Relaxed point defects in Ti3SiC2 (P63/mmc)

Each is one defect in a periodic cell, named by the atoms that it adds and removes. Nearby atoms may have rearranged, and its site needn't be the most stable one. Unless it was free, the lattice is the bulk crystal's, which may come from another functional.

Cu in place of one Ti atom (C36CuSi18Ti53), relaxed in r2SCAN:
108
Lattice="-9.2026 0 0 4.6013 -7.9697 0 0 0 17.6808" pbc="T T T"
Ti -4.601 -7.952 0.013
Ti -6.12 -5.322 0.013
Ti -3.083 -5.322 0.013
Ti 0 -5.32 0.003
Ti -7.663 -2.653 0.003
Ti -4.601 -2.655 -0.001
Ti -1.54 -2.653 0.003
Ti -6.133 -0.001 -0.001
Ti -3.069 -0.001 -0.001
C -3.032 -7.104 1.269
C 0 -7.084 1.291
C 3.032 -7.104 1.269
C -4.601 -4.387 1.269
C -1.546 -4.435 1.293
C 1.546 -4.435 1.293
C -6.135 -1.771 1.291
C -3.068 -1.771 1.291
C 0 -1.757 1.293
Cu -4.601 -6.199 2.352
Ti -1.566 -6.207 2.384
Ti 1.566 -6.207 2.384
Ti -6.112 -3.566 2.384
Ti -3.091 -3.566 2.384
Ti 0 -3.542 2.382
Ti -7.678 -0.854 2.384
Ti -4.601 -0.886 2.387
Ti -1.524 -0.854 2.384
Si -1.546 -7.963 4.412
Si 1.546 -7.963 4.412
Si -4.601 -7.858 4.409
Si -6.038 -5.369 4.409
Si -3.164 -5.369 4.409
Si 0 -5.302 4.427
Si -4.601 -2.67 4.412
Si -1.524 -2.662 4.427
Si 1.524 -2.662 4.427
Ti -1.541 -6.196 6.449
Ti 1.541 -6.196 6.449
Ti -6.134 -3.549 6.449
Ti -3.068 -3.549 6.449
Ti 0 -3.542 6.442
Ti -7.675 -0.881 6.449
Ti -4.601 -0.886 6.437
Ti -1.528 -0.881 6.449
Ti -4.601 -6.199 6.486
C 0 -7.082 7.548
C -6.137 -1.772 7.548
C -3.066 -1.772 7.548
C -3.064 -7.086 7.566
C 3.064 -7.086 7.566
C -4.601 -4.423 7.566
C -1.535 -4.429 7.556
C 1.535 -4.429 7.556
C 0 -1.769 7.556
Ti -3.065 -5.311 8.849
Ti 0 -5.313 8.835
Ti 3.065 -5.311 8.849
Ti -4.601 -2.654 8.836
Ti -1.533 -2.657 8.835
Ti 1.533 -2.657 8.835
Ti -6.133 -0.001 8.836
Ti -3.069 -0.001 8.836
Ti 0 -0.003 8.849
C -4.601 -6.199 10.125
C -1.533 -6.199 10.12
C 1.533 -6.199 10.12
C -6.135 -3.541 10.12
C -3.067 -3.541 10.12
C 0 -3.542 10.117
C -7.668 -0.886 10.12
C -4.601 -0.886 10.121
C -1.534 -0.886 10.12
Ti -3.067 -7.084 11.231
Ti 0 -7.083 11.227
Ti 3.067 -7.084 11.231
Ti -4.601 -4.427 11.231
Ti -1.532 -4.426 11.228
Ti 1.532 -4.426 11.228
Ti -6.136 -1.772 11.227
Ti -3.067 -1.772 11.227
Ti 0 -1.773 11.228
Si -3.06 -5.309 13.263
Si 0 -5.313 13.267
Si 3.06 -5.309 13.263
Si -4.601 -2.655 13.265
Si -1.534 -2.656 13.267
Si 1.534 -2.656 13.267
Si -6.134 -0.001 13.265
Si -3.069 -0.001 13.265
Si 0 -0.008 13.263
Ti -3.066 -7.085 15.292
Ti 0 -7.083 15.284
Ti 3.066 -7.085 15.292
Ti -4.601 -4.426 15.292
Ti -1.533 -4.427 15.301
Ti 1.533 -4.427 15.301
Ti -6.136 -1.771 15.284
Ti -3.067 -1.771 15.284
Ti 0 -1.772 15.301
C -4.601 -6.199 16.421
C -1.533 -6.198 16.402
C 1.533 -6.198 16.402
C -6.136 -3.542 16.402
C -3.066 -3.542 16.402
C 0 -3.542 16.408
C -7.669 -0.887 16.402
C -4.601 -0.886 16.404
C -1.534 -0.887 16.402

Cu in place of one Si atom (C36CuSi17Ti54), relaxed in r2SCAN:
108
Lattice="-9.2026 0 0 4.6013 -7.9697 0 0 0 17.6808" pbc="T T T"
Ti 0.002 -5.312 0.009
Ti -4.599 -2.655 0.006
C -3.056 -7.077 1.243
C 3.061 -7.079 1.248
C 0.001 -1.78 1.248
C 0.002 -7.085 1.303
C -4.6 -4.423 1.291
C -1.533 -4.425 1.303
C 1.537 -4.426 1.304
C -6.13 -1.772 1.29
C -3.066 -1.77 1.294
Ti -4.599 -6.217 2.319
Ti -7.683 -0.874 2.318
Ti -1.511 -0.873 2.332
Ti -1.544 -6.205 2.39
Ti 1.547 -6.205 2.393
Ti -6.135 -3.542 2.412
Ti -3.064 -3.543 2.41
Ti 0.001 -3.527 2.393
Ti -4.601 -0.882 2.41
Cu -4.541 -7.937 4.421
Si -6.014 -5.461 4.421
Si -3.187 -5.476 4.421
Si 0.01 -5.307 4.421
Si -4.595 -2.653 4.421
Si -7.739 -2.477 4.421
Si -1.486 -2.49 4.421
Si -6.337 -0.022 4.421
Si -2.899 -0.042 4.421
Ti 1.547 -6.205 6.449
Ti -6.135 -3.542 6.43
Ti -3.064 -3.543 6.432
Ti 0.001 -3.527 6.45
Ti -4.601 -0.882 6.432
Ti -4.599 -6.217 6.523
Ti -1.544 -6.205 6.452
Ti -7.683 -0.874 6.524
Ti -1.511 -0.872 6.51
C 0.002 -7.085 7.539
C -1.533 -4.425 7.539
C 1.537 -4.426 7.538
C -3.066 -1.77 7.548
C -3.056 -7.078 7.599
C 3.061 -7.079 7.594
C -4.6 -4.423 7.551
C -6.13 -1.772 7.551
C 0.001 -1.78 7.594
Ti 0.002 -5.312 8.833
Ti -4.599 -2.655 8.836
Ti -1.536 -2.662 8.849
Ti -3.073 0.001 8.848
Ti -4.6 -7.969 8.877
Ti -1.522 -7.968 8.852
Ti -6.138 -5.304 8.85
Ti -3.061 -5.304 8.852
Ti -7.662 -2.663 8.85
C -4.599 -6.194 10.134
C -1.529 -6.196 10.12
C 1.534 -6.196 10.118
C -6.131 -3.54 10.121
C -3.067 -3.54 10.121
C 0.002 -3.544 10.119
C -7.664 -0.886 10.134
C -4.599 -0.886 10.121
C -1.534 -0.886 10.132
Ti -3.061 -7.08 11.234
Ti 0.003 -7.081 11.225
Ti 3.065 -7.08 11.233
Ti -4.599 -4.424 11.229
Ti -1.53 -4.427 11.225
Ti 1.534 -4.427 11.225
Ti -6.131 -1.771 11.23
Ti -3.067 -1.771 11.229
Ti 0.002 -1.775 11.234
Si -1.518 -7.967 13.262
Si 1.525 -7.967 13.261
Si -3.058 -5.301 13.262
Si 0.003 -5.312 13.262
Si 3.061 -5.302 13.261
Si -4.598 -2.655 13.261
Si -1.536 -2.665 13.262
Si 1.54 -2.668 13.261
Si 0 0 13.262
Ti -3.061 -7.08 15.289
Ti 0.003 -7.081 15.298
Ti 3.065 -7.08 15.29
Ti -4.599 -4.424 15.293
Ti -1.53 -4.427 15.298
Ti 1.534 -4.427 15.298
Ti -6.131 -1.771 15.293
Ti -3.067 -1.771 15.294
Ti 0.002 -1.775 15.289
C -4.599 -6.194 16.389
C -1.529 -6.196 16.403
C 1.534 -6.196 16.404
C -6.131 -3.54 16.402
C -3.067 -3.54 16.402
C 0.002 -3.543 16.404
C -7.664 -0.886 16.389
C -4.599 -0.886 16.402
C -1.534 -0.886 16.391
Ti -4.6 -7.969 17.646
Ti -1.522 -7.968 17.671
Ti -6.138 -5.304 17.673
Ti -3.061 -5.304 17.671
Ti -7.662 -2.663 17.672
Ti -1.536 -2.662 17.674
Ti -3.073 0.001 17.674

Cu in place of one C atom (C35CuSi18Ti54), relaxed in r2SCAN:
108
Lattice="-9.2026 0 0 4.6013 -7.9697 0 0 0 17.6808" pbc="T T T"
Ti -1.537 -7.968 0.006
Ti 1.537 -7.968 0.006
Ti 0 -5.31 0.01
Ti -4.601 -2.661 0.006
Ti -1.531 -2.658 0.01
Ti 1.531 -2.658 0.01
C -3.068 -7.084 1.277
C 0 -7.082 1.284
C 3.068 -7.084 1.277
C -4.601 -4.428 1.277
C -1.535 -4.428 1.281
C 1.535 -4.428 1.281
C -6.137 -1.772 1.284
C -3.065 -1.772 1.284
C 0 -1.769 1.281
Ti -4.601 -6.199 2.379
Ti -1.536 -6.198 2.386
Ti 1.536 -6.198 2.386
Ti -6.135 -3.544 2.386
Ti -3.068 -3.544 2.386
Ti 0 -3.542 2.386
Ti -7.671 -0.884 2.386
Ti -4.601 -0.886 2.378
Ti -1.532 -0.884 2.386
Si -4.601 -7.954 4.411
Si -6.122 -5.321 4.411
Si -3.081 -5.321 4.411
Si 0 -5.303 4.414
Si -1.525 -2.661 4.414
Si 1.525 -2.661 4.414
Si -4.601 -2.639 4.407
Si -6.12 -0.009 4.407
Si -3.083 -0.009 4.407
Ti -1.524 -6.208 6.421
Ti 1.524 -6.208 6.421
Ti -6.132 -3.529 6.421
Ti -3.071 -3.529 6.421
Ti 0 -3.542 6.431
Ti -7.656 -0.889 6.421
Ti -4.601 -0.886 6.444
Ti -1.547 -0.889 6.421
Ti -4.601 -6.199 6.455
C 0 -7.085 7.544
C -1.533 -4.427 7.537
C 1.533 -4.427 7.537
C -6.134 -1.77 7.544
C -3.069 -1.77 7.544
C 0 -1.772 7.537
C -3.066 -7.085 7.551
C 3.066 -7.085 7.551
C -4.601 -4.426 7.551
Ti -1.536 -7.968 8.827
Ti 1.536 -7.968 8.827
Ti -2.984 -5.265 8.763
Ti 0 -5.315 8.829
Ti 2.984 -5.265 8.763
Ti -7.667 -2.656 8.829
Ti -4.601 -2.659 8.827
Ti -1.535 -2.656 8.829
Ti 0 -0.096 8.763
C -1.528 -6.201 10.117
C 1.528 -6.201 10.117
C -6.136 -3.536 10.117
C -3.067 -3.536 10.117
C 0 -3.542 10.114
C -7.663 -0.889 10.117
C -4.601 -0.886 10.095
C -1.539 -0.889 10.117
Cu -4.601 -6.199 10.361
Ti 0 -7.083 11.209
Ti -1.547 -4.435 11.209
Ti 1.547 -4.435 11.209
Ti -6.136 -1.772 11.209
Ti -3.066 -1.772 11.209
Ti 0 -1.756 11.209
Ti -2.864 -7.202 11.384
Ti 2.864 -7.202 11.384
Ti -4.601 -4.192 11.384
Si -4.601 -7.92 13.269
Si -6.092 -5.338 13.269
Si -3.11 -5.338 13.269
Si 0 -5.219 13.257
Si -1.452 -2.704 13.257
Si 1.452 -2.704 13.257
Si -4.601 -2.434 13.295
Si -5.942 -0.111 13.295
Si -3.26 -0.111 13.295
Ti -3.057 -7.09 15.267
Ti 0 -7.074 15.329
Ti 3.057 -7.09 15.267
Ti -4.601 -4.416 15.267
Ti -1.534 -4.428 15.308
Ti 1.534 -4.428 15.308
Ti -6.144 -1.776 15.329
Ti -3.059 -1.776 15.329
Ti 0 -1.77 15.308
C -4.601 -6.199 16.379
C -1.538 -6.198 16.403
C 1.538 -6.198 16.403
C -6.134 -3.546 16.403
C -3.069 -3.546 16.403
C 0 -3.542 16.415
C -7.672 -0.882 16.403
C -4.601 -0.886 16.423
C -1.531 -0.882 16.403
Ti -4.601 -7.962 17.673
Ti -6.129 -5.317 17.673
Ti -3.074 -5.317 17.673
